Relaxed structures: Fd-3m MgAl2O4(100) on R-3m CuAlO2(01-12)

1 cell of MgAl2O4(100) on 2 of CuAlO2(01-12), with [01-1] along [2-1-10]; the film is strained by +3.2% and −0.6% in the plane and −1.5% along its normal. The learned potential PET-MAD placed the film on the substrate, for up to three pairs of terminations. DFT then relaxed up to 6 Å on each side of the interface, with the rest of the substrate held and the rest of the film rigid, and the same atoms of each slab alone.

The strained slab of Fd-3m MgAl2O4(100) alone (18 Al, 9 Mg and 36 O atoms), relaxed in r2SCAN+rVV10:
63
Lattice="5.6686 0 0 0 5.8806 0 0 0 32" pbc="T T F"
O 4.079 1.72 6.648
O 1.222 0.269 7.16
Al 2.793 0.886 7.235
Mg 5.574 1.804 7.774
O 2.749 3.929 8.878
Al 1.32 5.133 8.917
O 2.914 0.518 8.995
O 5.599 3.761 9.005
O 5.527 0.451 9.227
Al 4.164 5.002 9.252
Mg 2.851 2.27 9.969
O 1.223 5.056 10.915
Al 0.023 3.565 11.02
O 4.392 4.989 11.045
Al 5.657 0.651 11.053
O 1.268 2.122 11.105
O 4.405 2.129 11.132
Mg 2.772 5.06 12.084
O 5.666 0.829 12.933
O 0.005 3.411 12.934
Al 1.419 2.119 13.029
Al 4.253 2.119 13.028
O 2.832 0.829 13.124
O 2.84 3.411 13.124
Mg 0 5.06 13.984
O 1.579 2.123 14.931
O 4.091 2.115 14.931
Al 2.834 0.65 15.015
Al 2.835 3.59 15.014
O 1.578 5.064 15.098
O 4.091 5.056 15.098
Mg 0 2.12 16.045
O 2.839 0.47 16.906
O 2.832 3.769 16.905
Al 1.419 5.06 17
Al 4.253 5.06 17
O 0.005 0.47 17.096
O 5.666 3.769 17.095
Mg 2.835 2.12 17.956
O 1.257 5.056 18.902
O 4.413 5.064 18.903
Al 0.001 0.65 18.986
Al 0 3.59 18.986
O 1.257 2.116 19.07
O 4.413 2.123 19.069
Mg 2.829 5.001 20.012
O 5.664 0.827 20.864
O 0.002 3.413 20.891
O 2.921 0.81 20.99
Al 1.43 2.098 20.957
Al 4.277 2.141 20.985
O 2.846 3.378 21.119
Mg 5.517 5.072 21.929
Al 2.892 0.582 22.796
O 1.597 1.974 22.787
O 1.513 5.189 22.966
O 4.102 2.064 23.055
Al 2.742 3.502 23.097
O 3.95 4.98 23.123
Mg 0.248 2.031 24.22
Al 1.026 5.042 24.683
O 1.642 3.461 24.785
O 0.384 0.525 25.344
